Relaxed structures: In0.4375Ga0.5625As0.9375Sb0.0625/In0.25Al0.75As0.375Sb0.625 on InP(001)

Each layer is strained to the substrate's lattice, and an alloy is one quasirandom cell.

A superlattice of the two layers (Al19As34Ga12In17Sb14), relaxed in r2SCAN:
96
Lattice="8.3226 0 0 0 8.3226 0 0 0 36.2953" pbc="T T T"
In 8.31 4.226 0.597
Ga 4.166 4.312 0.631
In 8.311 8.257 0.698
In 4.162 8.198 0.756
As 2.172 4.284 2.101
As 6.144 4.297 2.114
As 2.058 8.21 2.296
As 6.255 8.203 2.304
In 2.109 2.136 3.649
In 6.213 2.138 3.644
Ga 2.096 6.191 3.691
Ga 6.224 6.193 3.688
As 8.308 6.125 5.043
As 4.176 6.225 5.116
As 8.32 2.192 5.192
As 4.163 2.081 5.254
Ga 4.175 4.177 6.55
Ga 8.303 4.204 6.583
Ga 4.177 8.294 6.555
In 8.299 8.277 6.59
As 2.101 4.236 7.896
As 6.214 4.159 7.979
As 2.206 8.238 8.005
As 6.109 0.009 8.088
Ga 2.218 6.194 9.36
Ga 6.117 6.204 9.377
In 2.11 2.117 9.467
Ga 6.188 2.127 9.471
Sb 0.011 6.234 10.749
As 8.216 2.093 10.89
As 4.163 6.123 10.878
As 4.246 2.202 11.013
In 4.176 8.281 12.4
In 8.305 0.031 12.487
In 8.306 4.136 12.523
Ga 4.18 4.209 12.469
As 2.189 4.233 13.973
As 6.135 4.247 14.002
As 2.103 8.247 14
As 6.217 8.238 14.026
Ga 2.107 6.25 15.436
Ga 6.221 6.252 15.446
In 2.117 2.071 15.497
In 6.21 2.072 15.506
As 8.315 6.26 16.825
As 4.174 6.275 16.869
As 0.006 2.044 17.062
As 4.159 2.031 17.116
Al 4.181 4.209 18.245
Al 8.308 4.217 18.233
Al 8.317 8.244 18.387
Al 4.173 8.253 18.418
Sb 2.086 4.294 19.786
As 2.084 8.177 19.766
As 6.245 8.275 19.828
Sb 6.241 4.19 19.855
In 2.058 1.986 21.294
Al 6.282 1.962 21.29
Al 2.107 6.348 21.414
Al 6.228 6.345 21.38
As 8.312 6.285 22.689
As 8.224 2.049 22.752
As 4.188 6.288 22.849
Sb 4.256 2.064 23.001
In 8.276 4.184 24.277
In 8.28 8.31 24.335
Al 4.197 4.338 24.404
Al 4.193 8.172 24.44
Sb 2.116 4.299 26.015
Sb 2.122 8.192 26.023
Sb 6.196 4.211 26.134
Sb 6.189 8.277 26.131
In 2.122 2.075 27.65
Al 6.22 2.065 27.674
Al 1.976 6.261 27.784
Al 6.349 6.262 27.788
Sb 8.255 2.036 29.339
Sb 4.172 6.277 29.289
As 8.314 6.303 29.272
Sb 4.25 2.019 29.405
Al 8.292 4.298 30.694
Al 4.205 4.181 30.851
Al 8.306 8.195 30.914
Al 4.19 8.268 31.033
Sb 2.039 4.272 32.294
As 2.06 8.186 32.319
Sb 6.303 4.189 32.416
As 6.276 8.267 32.425
In 1.975 1.993 33.853
Al 6.351 1.97 33.872
Al 2.091 6.324 33.933
Al 6.243 6.326 33.966
As 4.157 6.215 35.337
As 0.015 6.292 35.271
As 8.225 2.034 35.434
Sb 4.239 2.134 35.455
